Relaxed crystal structures

Cs2BaU2O7 (I4/mmm), relaxed in r2SCAN+U:
{"group": "I4/mmm", "cell": {"a": 4.405, "c": 23.786}, "sites": [["Cs", "4e", 0, 0, 0.1928], ["Ba", "2a", 0, 0, 0], ["U", "4e", 0, 0, 0.4082], ["O", "2b", 0, 0, 0.5], ["O", "4e", 0, 0, 0.3249], ["O", "8g", 0, 0.5, 0.0829]]}

UTi2O6 (C2/m), relaxed in r2SCAN+U:
{"group": "C2/m", "cell": {"a": 9.867, "b": 3.792, "c": 6.913, "beta": 118.93}, "sites": [["U", "2a", 0, 0, 0], ["Ti", "4i", 0.8222, 0, 0.3898], ["O", "4i", 0.9765, 0, 0.3071], ["O", "4i", 0.652, 0, 0.1053], ["O", "4i", 0.2796, 0, 0.4052]]}

Bi2UO6 (P-3m1), relaxed in r2SCAN+U:
{"group": "P-3m1", "cell": {"a": 3.906, "c": 9.473}, "sites": [["Bi", "2d", "1/3", "2/3", 0.3409], ["U", "1a", 0, 0, 0], ["O", "2c", 0, 0, 0.2098], ["O", "2d", "1/3", "2/3", 0.0529], ["O", "2d", "1/3", "2/3", 0.5848]]}

BaU2O7 (I4/mmm), relaxed in r2SCAN+U:
{"group": "I4/mmm", "cell": {"a": 4.301, "c": 16.108}, "sites": [["Ba", "2a", 0, 0, 0], ["U", "4e", 0, 0, 0.3642], ["O", "2b", 0, 0, 0.5], ["O", "4e", 0, 0, 0.2515], ["O", "8g", 0, 0.5, 0.1131]]}

RbU2O6 (P4mm), relaxed in r2SCAN+U:
{"group": "P4mm", "cell": {"a": 4.244, "c": 8.543}, "sites": [["Rb", "1a", 0, 0, 0.99], ["U", "1b", 0.5, 0.5, 0.2452], ["U", "1b", 0.5, 0.5, 0.7328], ["O", "1b", 0.5, 0.5, 0.0051], ["O", "1b", 0.5, 0.5, 0.4771], ["O", "2c", 0.5, 0, 0.2345], ["O", "2c", 0.5, 0, 0.749]]}

RbU2O6 (P4mm), relaxed in r2SCAN:
{"group": "P4mm", "cell": {"a": 4.241, "c": 8.538}, "sites": [["Rb", "1a", 0, 0, 0.99], ["U", "1b", 0.5, 0.5, 0.2455], ["U", "1b", 0.5, 0.5, 0.7331], ["O", "1b", 0.5, 0.5, 0.0052], ["O", "1b", 0.5, 0.5, 0.4775], ["O", "2c", 0.5, 0, 0.2348], ["O", "2c", 0.5, 0, 0.7488]]}

KU2O6 (P4mm), relaxed in r2SCAN+U:
{"group": "P4mm", "cell": {"a": 4.228, "c": 8.49}, "sites": [["K", "1a", 0, 0, 0.99], ["U", "1b", 0.5, 0.5, 0.2441], ["U", "1b", 0.5, 0.5, 0.7362], ["O", "1b", 0.5, 0.5, 0.0042], ["O", "1b", 0.5, 0.5, 0.4776], ["O", "2c", 0.5, 0, 0.2296], ["O", "2c", 0.5, 0, 0.7571]]}

BaU2O6 (P4/mmm), relaxed in r2SCAN+U:
{"group": "P4/mmm", "cell": {"a": 4.293, "c": 8.618}, "sites": [["Ba", "1a", 0, 0, 0], ["U", "2h", 0.5, 0.5, 0.2575], ["O", "1c", 0.5, 0.5, 0], ["O", "1d", 0.5, 0.5, 0.5], ["O", "4i", 0, 0.5, 0.2241]]}

BaU2O6 (Fm-3m), relaxed in r2SCAN+U:
{"group": "Fm-3m", "cell": {"a": 8.598}, "sites": [["Ba", "4a", 0, 0, 0], ["U", "8c", 0.25, 0.25, 0.25], ["O", "24d", 0, 0.25, 0.25]]}

BaU2O6 (Pnma), relaxed in r2SCAN+U:
{"group": "Pnma", "cell": {"a": 12.14, "b": 8.26, "c": 6.088}, "sites": [["Ba", "4c", 0.4597, 0.25, 0.0388], ["U", "8d", 0.3585, 0.502, 0.5492], ["O", "8d", 0.2877, 0.4487, 0.8673], ["O", "8d", 0.5177, 0.468, 0.7115], ["O", "4c", 0.6253, 0.25, 0.3571], ["O", "4c", 0.3573, 0.25, 0.4585]]}

BaU2O6 (Pbcn), relaxed in r2SCAN+U:
{"group": "Pbcn", "cell": {"a": 16.808, "b": 6.096, "c": 5.913}, "sites": [["Ba", "4c", 0, 0.2228, 0.75], ["U", "8d", 0.1703, 0.3329, 0.3121], ["O", "8d", 0.0977, 0.107, 0.4106], ["O", "8d", 0.1017, 0.4377, 0.0199], ["O", "8d", 0.2615, 0.0984, 0.155]]}
